Relaxed structures from a DFT study of CH2CNCH2 adsorbed on Si-terminated CoSi2(111)

They can include metastable forms and reference structures, such as a clean host or a free molecule. Learned potentials proposed many of the starting structures, and made any amorphous part.

A slab (C3Co36H4NSi72), relaxed in rev-vdW-DF2 with the first 54 atoms held:
116
Lattice="11.3475 0 0 -5.6737 9.8272 0 0 0 27.5" pbc="T T F"
Si 0 2.184 6
Si 3.783 2.184 6
Si 7.565 2.184 6
Si -1.891 5.46 6
Si 1.891 5.46 6
Si 5.674 5.46 6
Si -3.782 8.735 6
Si 0 8.735 6
Si 3.783 8.735 6
Co 1.891 1.092 6.772
Co 5.674 1.092 6.772
Co 9.456 1.092 6.772
Co 0 4.368 6.772
Co 3.783 4.368 6.772
Co 7.565 4.368 6.772
Co -1.891 7.643 6.772
Co 1.891 7.643 6.772
Co 5.674 7.643 6.772
Si 0 0 7.544
Si 3.783 0 7.544
Si 7.565 0 7.544
Si -1.891 3.276 7.544
Si 1.891 3.276 7.544
Si 5.674 3.276 7.544
Si -3.783 6.552 7.544
Si 0 6.552 7.544
Si 3.783 6.552 7.544
Si 1.891 1.092 9.088
Si 5.674 1.092 9.088
Si 9.456 1.092 9.088
Si 0 4.368 9.088
Si 3.783 4.368 9.088
Si 7.565 4.368 9.088
Si -1.891 7.643 9.088
Si 1.891 7.643 9.088
Si 5.674 7.643 9.088
Co 0 0 9.861
Co 3.783 0 9.861
Co 7.565 0 9.861
Co -1.891 3.276 9.861
Co 1.891 3.276 9.861
Co 5.674 3.276 9.861
Co -3.783 6.552 9.861
Co 0 6.552 9.861
Co 3.783 6.552 9.861
Si 0 2.184 10.633
Si 3.783 2.184 10.633
Si 7.565 2.184 10.633
Si -1.891 5.46 10.633
Si 1.891 5.46 10.633
Si 5.674 5.46 10.633
Si -3.782 8.735 10.633
Si 0 8.735 10.633
Si 3.783 8.735 10.633
Si -1.865 3.262 12.189
Si 1.907 3.275 12.188
Si 5.696 3.256 12.182
Si -3.755 6.532 12.188
Si 0.031 6.535 12.195
Si 3.8 6.545 12.184
Si -5.656 9.804 12.195
Si -1.848 9.788 12.189
Si 1.923 9.805 12.182
Co 0.023 2.175 12.931
Co 3.791 2.156 12.906
Co 7.589 2.175 12.941
Co -1.871 5.445 12.945
Co 5.695 5.442 12.938
Co -3.748 8.714 12.934
Co 1.912 5.457 12.958
Co 0.046 8.706 12.968
Co 3.797 8.719 12.981
Si 5.69 1.08 13.647
Si 1.898 1.073 13.686
Si 9.473 1.084 13.692
Si 3.8 4.349 13.654
Si 0.021 4.36 13.717
Si 7.585 4.362 13.699
Si -1.861 7.631 13.716
Si 5.694 7.629 13.681
Si 1.923 7.627 13.786
Si 3.762 2.146 15.202
Si 0.01 2.179 15.241
Si -3.751 8.716 15.244
Si 7.576 2.199 15.252
Si 5.687 5.441 15.254
Si -1.866 5.452 15.256
Si 1.918 5.476 15.289
Si 0.076 8.714 15.299
Si 3.768 8.712 15.328
Co 5.656 1.102 15.906
Co 3.788 4.304 15.918
Co 1.884 1.068 15.993
Co 9.46 1.097 15.979
Co 0.023 4.362 16.024
Co 7.584 4.373 16.01
Co -1.847 7.64 16.024
Co 5.699 7.637 15.957
Co 1.932 7.612 16.21
Si 3.78 0.008 16.637
Si 5.676 3.259 16.613
Si 5.667 9.82 16.647
Si 7.538 0.114 16.727
Si 1.899 3.24 16.651
Si -1.876 3.273 16.673
Si 3.865 6.443 16.726
Si -0.007 6.521 16.715
Si -3.76 6.562 16.658
C 2.216 8.035 18.209
C 1.569 9.337 18.523
H 0.476 9.25 18.623
C 3.796 6.337 18.661
H 3.3 5.404 18.977
N 3.026 7.485 19.022
H 4.801 6.366 19.11
H 7.682 0.047 19.376

A slab (C3Co36H4NSi72), relaxed in rev-vdW-DF2 with the first 54 atoms held:
116
Lattice="11.3475 0 0 -5.6737 9.8272 0 0 0 27.5" pbc="T T F"
Si 0 2.184 6
Si 3.783 2.184 6
Si 7.565 2.184 6
Si -1.891 5.46 6
Si 1.891 5.46 6
Si 5.674 5.46 6
Si -3.782 8.735 6
Si 0 8.735 6
Si 3.783 8.735 6
Co 1.891 1.092 6.772
Co 5.674 1.092 6.772
Co 9.456 1.092 6.772
Co 0 4.368 6.772
Co 3.783 4.368 6.772
Co 7.565 4.368 6.772
Co -1.891 7.643 6.772
Co 1.891 7.643 6.772
Co 5.674 7.643 6.772
Si 0 0 7.544
Si 3.783 0 7.544
Si 7.565 0 7.544
Si -1.891 3.276 7.544
Si 1.891 3.276 7.544
Si 5.674 3.276 7.544
Si -3.783 6.552 7.544
Si 0 6.552 7.544
Si 3.783 6.552 7.544
Si 1.891 1.092 9.088
Si 5.674 1.092 9.088
Si 9.456 1.092 9.088
Si 0 4.368 9.088
Si 3.783 4.368 9.088
Si 7.565 4.368 9.088
Si -1.891 7.643 9.088
Si 1.891 7.643 9.088
Si 5.674 7.643 9.088
Co 0 0 9.861
Co 3.783 0 9.861
Co 7.565 0 9.861
Co -1.891 3.276 9.861
Co 1.891 3.276 9.861
Co 5.674 3.276 9.861
Co -3.783 6.552 9.861
Co 0 6.552 9.861
Co 3.783 6.552 9.861
Si 0 2.184 10.633
Si 3.783 2.184 10.633
Si 7.565 2.184 10.633
Si -1.891 5.46 10.633
Si 1.891 5.46 10.633
Si 5.674 5.46 10.633
Si -3.782 8.735 10.633
Si 0 8.735 10.633
Si 3.783 8.735 10.633
Si -1.864 3.263 12.184
Si 1.908 3.26 12.182
Si 5.716 3.256 12.19
Si -3.771 6.533 12.198
Si 0.022 6.53 12.187
Si 3.809 6.545 12.194
Si -5.657 9.816 12.182
Si -1.869 9.811 12.19
Si 1.922 9.816 12.189
Co 3.812 2.176 12.908
Co 1.914 5.45 12.922
Co 0.016 8.711 12.926
Co 0.008 2.168 12.954
Co 7.603 2.176 12.957
Co -1.871 5.445 12.95
Co 5.679 5.429 12.958
Co -3.769 8.73 12.954
Co 3.804 8.729 12.96
Si 1.907 1.096 13.693
Si 5.695 1.079 13.682
Si 3.782 4.349 13.715
Si 0.022 4.355 13.714
Si 7.582 4.361 13.714
Si -1.884 7.634 13.706
Si 1.911 7.633 13.722
Si 5.689 7.628 13.69
Si 9.466 1.071 13.763
Si -0.055 2.128 15.23
Si 3.856 2.166 15.209
Si 1.923 5.478 15.227
Si 0.013 8.71 15.226
Si 7.605 2.181 15.272
Si 5.65 5.398 15.281
Si -1.835 5.475 15.252
Si 3.812 8.729 15.285
Si -3.754 8.791 15.284
Co 5.716 1.065 15.97
Co 1.948 1.22 15.992
Co 3.738 4.305 16.028
Co 0.095 4.356 16.027
Co 7.604 4.362 16.017
Co -1.879 7.646 16.018
Co 1.919 7.642 16.032
Co 5.71 7.601 15.973
Co 9.435 1.05 16.142
Si 3.804 0.021 16.645
Si 5.712 3.254 16.676
Si -3.758 6.542 16.651
Si 0.021 6.548 16.678
Si 3.816 6.532 16.669
Si 1.856 9.786 16.672
Si -1.829 3.414 16.751
Si -5.571 9.737 16.752
Si 1.075 2.848 17.395
C 9.886 2.066 17.996
C 8.812 1.122 18.229
H 7.845 1.615 18.411
N -0.158 1.903 18.431
C 0.229 0.502 18.613
H 8.996 0.288 18.917
H 1.26 0.422 18.981
H 5.233 9.792 19.302

A slab (C3Co36H4NSi72), relaxed in rev-vdW-DF2 with the first 54 atoms held:
116
Lattice="11.3475 0 0 -5.6737 9.8272 0 0 0 27.5" pbc="T T F"
Si 0 2.184 6
Si 3.783 2.184 6
Si 7.565 2.184 6
Si -1.891 5.46 6
Si 1.891 5.46 6
Si 5.674 5.46 6
Si -3.782 8.735 6
Si 0 8.735 6
Si 3.783 8.735 6
Co 1.891 1.092 6.772
Co 5.674 1.092 6.772
Co 9.456 1.092 6.772
Co 0 4.368 6.772
Co 3.783 4.368 6.772
Co 7.565 4.368 6.772
Co -1.891 7.643 6.772
Co 1.891 7.643 6.772
Co 5.674 7.643 6.772
Si 0 0 7.544
Si 3.783 0 7.544
Si 7.565 0 7.544
Si -1.891 3.276 7.544
Si 1.891 3.276 7.544
Si 5.674 3.276 7.544
Si -3.783 6.552 7.544
Si 0 6.552 7.544
Si 3.783 6.552 7.544
Si 1.891 1.092 9.088
Si 5.674 1.092 9.088
Si 9.456 1.092 9.088
Si 0 4.368 9.088
Si 3.783 4.368 9.088
Si 7.565 4.368 9.088
Si -1.891 7.643 9.088
Si 1.891 7.643 9.088
Si 5.674 7.643 9.088
Co 0 0 9.861
Co 3.783 0 9.861
Co 7.565 0 9.861
Co -1.891 3.276 9.861
Co 1.891 3.276 9.861
Co 5.674 3.276 9.861
Co -3.783 6.552 9.861
Co 0 6.552 9.861
Co 3.783 6.552 9.861
Si 0 2.184 10.633
Si 3.783 2.184 10.633
Si 7.565 2.184 10.633
Si -1.891 5.46 10.633
Si 1.891 5.46 10.633
Si 5.674 5.46 10.633
Si -3.782 8.735 10.633
Si 0 8.735 10.633
Si 3.783 8.735 10.633
Si 1.916 3.275 12.18
Si 5.699 3.26 12.202
Si 9.446 3.258 12.186
Si -3.766 6.524 12.174
Si 0.027 6.544 12.19
Si 3.819 6.539 12.199
Si -1.86 9.806 12.169
Si 1.923 9.8 12.197
Si 5.674 9.797 12.167
Co -0.013 2.179 12.913
Co -1.875 5.444 12.928
Co 1.913 5.449 12.948
Co -3.779 8.696 12.931
Co 7.574 2.144 12.953
Co 3.803 2.172 12.978
Co 5.7 5.45 12.969
Co 0.027 8.729 12.953
Co 3.809 8.717 12.962
Si 1.876 1.062 13.512
Si 9.474 1.073 13.74
Si 7.587 4.345 13.697
Si 0.013 4.365 13.676
Si 3.808 4.373 13.727
Si -1.882 7.633 13.659
Si 1.913 7.639 13.724
Si 5.687 1.073 13.759
Si 5.691 7.63 13.772
Si -0.012 2.233 15.215
Si -1.849 5.449 15.233
Si -3.753 8.751 15.229
Si 7.594 2.124 15.273
Si 3.894 2.222 15.309
Si 1.939 5.479 15.259
Si 5.741 5.5 15.303
Si 0.039 8.738 15.278
Si 3.819 8.726 15.283
Co 1.939 1.203 15.702
Co -1.872 7.664 15.932
Co 7.617 4.316 15.978
Co 0.029 4.391 15.985
Co 3.858 4.407 16.044
Co 1.927 7.652 16.037
Co 5.674 1.051 16.105
Co 9.533 1.064 16.076
Co 5.693 7.683 16.17
Si 1.927 3.313 16.587
Si 7.597 0.015 16.738
Si 0.18 0.12 16.683
Si -1.849 3.268 16.688
Si 5.727 3.265 16.714
Si -3.671 6.471 16.696
Si 0 6.569 16.655
Si 3.776 6.56 16.717
Si 3.647 0.005 16.815
C 6.488 8.024 17.942
N -4.493 9.307 18.108
C 7.177 6.887 18.547
C -3.165 9.762 18.517
H 6.495 6.07 18.82
H 2.454 0.952 18.93
H -3.386 7.055 19.296
H -2.717 9.085 19.257

A slab (C3Co36H4NSi72), relaxed in rev-vdW-DF2 with the first 54 atoms held:
116
Lattice="11.3475 0 0 -5.6737 9.8272 0 0 0 27.5" pbc="T T F"
Si 0 2.184 6
Si 3.783 2.184 6
Si 7.565 2.184 6
Si -1.891 5.46 6
Si 1.891 5.46 6
Si 5.674 5.46 6
Si -3.782 8.735 6
Si 0 8.735 6
Si 3.783 8.735 6
Co 1.891 1.092 6.772
Co 5.674 1.092 6.772
Co 9.456 1.092 6.772
Co 0 4.368 6.772
Co 3.783 4.368 6.772
Co 7.565 4.368 6.772
Co -1.891 7.643 6.772
Co 1.891 7.643 6.772
Co 5.674 7.643 6.772
Si 0 0 7.544
Si 3.783 0 7.544
Si 7.565 0 7.544
Si -1.891 3.276 7.544
Si 1.891 3.276 7.544
Si 5.674 3.276 7.544
Si -3.783 6.552 7.544
Si 0 6.552 7.544
Si 3.783 6.552 7.544
Si 1.891 1.092 9.088
Si 5.674 1.092 9.088
Si 9.456 1.092 9.088
Si 0 4.368 9.088
Si 3.783 4.368 9.088
Si 7.565 4.368 9.088
Si -1.891 7.643 9.088
Si 1.891 7.643 9.088
Si 5.674 7.643 9.088
Co 0 0 9.861
Co 3.783 0 9.861
Co 7.565 0 9.861
Co -1.891 3.276 9.861
Co 1.891 3.276 9.861
Co 5.674 3.276 9.861
Co -3.783 6.552 9.861
Co 0 6.552 9.861
Co 3.783 6.552 9.861
Si 0 2.184 10.633
Si 3.783 2.184 10.633
Si 7.565 2.184 10.633
Si -1.891 5.46 10.633
Si 1.891 5.46 10.633
Si 5.674 5.46 10.633
Si -3.782 8.735 10.633
Si 0 8.735 10.633
Si 3.783 8.735 10.633
Si 3.814 0.008 12.174
Si 7.604 0.013 12.19
Si -1.874 3.245 12.202
Si 1.916 3.252 12.197
Si 5.701 3.251 12.2
Si -3.766 6.54 12.169
Si 0.026 6.536 12.187
Si 3.817 6.533 12.189
Si -5.651 9.824 12.177
Co -1.88 5.437 12.945
Co 1.918 5.447 12.936
Co 5.702 5.433 12.944
Co -3.762 8.75 12.927
Co 0.041 8.747 12.918
Co 3.807 8.733 12.927
Co 0.02 2.159 12.967
Co 3.806 2.171 12.961
Co 7.579 2.173 12.98
Si -1.875 7.653 13.571
Si 9.469 1.079 13.747
Si 0.017 4.349 13.692
Si 3.807 4.353 13.719
Si 1.915 7.639 13.684
Si 5.703 7.638 13.655
Si 1.913 1.084 13.756
Si 5.681 1.081 13.766
Si 7.579 4.358 13.759
Si 1.925 5.47 15.236
Si -3.753 8.731 15.216
Si 0.069 8.736 15.225
Si 3.784 8.722 15.227
Si 0.012 2.137 15.282
Si 3.806 2.175 15.276
Si 7.561 2.162 15.312
Si -1.877 5.394 15.277
Si 5.713 5.437 15.273
Co -1.801 7.588 15.786
Co 5.687 7.625 15.914
Co 0.037 4.328 15.988
Co 3.811 4.362 16.028
Co 1.926 7.642 15.994
Co 5.628 1.049 16.118
Co 1.933 1.119 16.12
Co 9.484 1.06 16.074
Co 7.581 4.381 16.097
Si 0.029 6.534 16.602
Si -1.868 3.261 16.714
Si 1.926 3.325 16.66
Si 5.689 3.265 16.739
Si 3.815 6.559 16.654
Si 1.894 9.815 16.729
Si -3.732 6.67 16.774
Si -1.898 9.595 16.811
Si 5.639 9.699 16.804
C 1.497 0.253 17.892
C 1.724 1.668 18.173
N -3.134 9.17 18.184
H 0.809 2.196 18.481
C -3.447 7.807 18.491
H 2.597 1.89 18.802
H -2.593 7.324 18.989
H -4.356 7.737 19.105

A slab (C3Co36H4NSi72), relaxed in rev-vdW-DF2 with the first 54 atoms held:
116
Lattice="11.3475 0 0 -5.6737 9.8272 0 0 0 27.5" pbc="T T F"
Si 0 2.184 6
Si 3.783 2.184 6
Si 7.565 2.184 6
Si -1.891 5.46 6
Si 1.891 5.46 6
Si 5.674 5.46 6
Si -3.782 8.735 6
Si 0 8.735 6
Si 3.783 8.735 6
Co 1.891 1.092 6.772
Co 5.674 1.092 6.772
Co 9.456 1.092 6.772
Co 0 4.368 6.772
Co 3.783 4.368 6.772
Co 7.565 4.368 6.772
Co -1.891 7.643 6.772
Co 1.891 7.643 6.772
Co 5.674 7.643 6.772
Si 0 0 7.544
Si 3.783 0 7.544
Si 7.565 0 7.544
Si -1.891 3.276 7.544
Si 1.891 3.276 7.544
Si 5.674 3.276 7.544
Si -3.783 6.552 7.544
Si 0 6.552 7.544
Si 3.783 6.552 7.544
Si 1.891 1.092 9.088
Si 5.674 1.092 9.088
Si 9.456 1.092 9.088
Si 0 4.368 9.088
Si 3.783 4.368 9.088
Si 7.565 4.368 9.088
Si -1.891 7.643 9.088
Si 1.891 7.643 9.088
Si 5.674 7.643 9.088
Co 0 0 9.861
Co 3.783 0 9.861
Co 7.565 0 9.861
Co -1.891 3.276 9.861
Co 1.891 3.276 9.861
Co 5.674 3.276 9.861
Co -3.783 6.552 9.861
Co 0 6.552 9.861
Co 3.783 6.552 9.861
Si 0 2.184 10.633
Si 3.783 2.184 10.633
Si 7.565 2.184 10.633
Si -1.891 5.46 10.633
Si 1.891 5.46 10.633
Si 5.674 5.46 10.633
Si -3.782 8.735 10.633
Si 0 8.735 10.633
Si 3.783 8.735 10.633
Si -1.875 3.252 12.195
Si 1.918 3.254 12.191
Si 5.696 3.254 12.184
Si -3.753 6.534 12.187
Si 0.031 6.541 12.192
Si 3.803 6.536 12.188
Si -5.646 9.813 12.191
Si -1.857 9.81 12.194
Si 1.913 9.814 12.183
Co 0.022 2.167 12.939
Co 3.803 2.167 12.943
Co -1.86 5.447 12.935
Co 1.914 5.438 12.93
Co 5.695 5.446 12.934
Co -3.758 8.718 12.935
Co 3.805 8.728 12.935
Co 7.574 2.162 12.969
Co 0.027 8.721 12.951
Si 1.909 1.079 13.715
Si 5.683 1.074 13.741
Si 9.47 1.08 13.708
Si 0.021 4.352 13.71
Si 3.807 4.352 13.707
Si 7.582 4.358 13.681
Si -1.868 7.635 13.715
Si 1.916 7.632 13.697
Si 5.693 7.636 13.696
Si 1.921 5.441 15.238
Si -1.859 5.458 15.248
Si 5.691 5.478 15.241
Si -3.768 8.719 15.24
Si 3.819 8.712 15.243
Si 0.011 2.166 15.253
Si 3.8 2.173 15.256
Si 7.551 2.157 15.289
Si 0.044 8.738 15.279
Co 1.909 1.093 16.025
Co 9.448 1.077 16.008
Co 0.027 4.354 16.016
Co 3.808 4.353 16.014
Co 7.586 4.367 15.964
Co -1.855 7.636 16.025
Co 1.926 7.619 15.986
Co 5.699 7.644 16.006
Co 5.648 1.076 16.12
Si -1.875 3.277 16.645
Si 0.007 0.003 16.683
Si 1.907 3.279 16.693
Si 5.698 3.353 16.705
Si -3.763 6.541 16.673
Si 0.031 6.532 16.676
Si 3.803 6.535 16.68
Si -1.958 9.777 16.674
Si 1.968 9.762 16.796
C 6.069 1.253 17.943
N 6.021 2.57 18.383
C 6.852 0.233 18.616
H 0.661 9.106 18.787
H 7.496 0.526 19.457
C 6.17 3.027 19.604
H 6.087 4.101 19.767
H 6.341 2.34 20.433
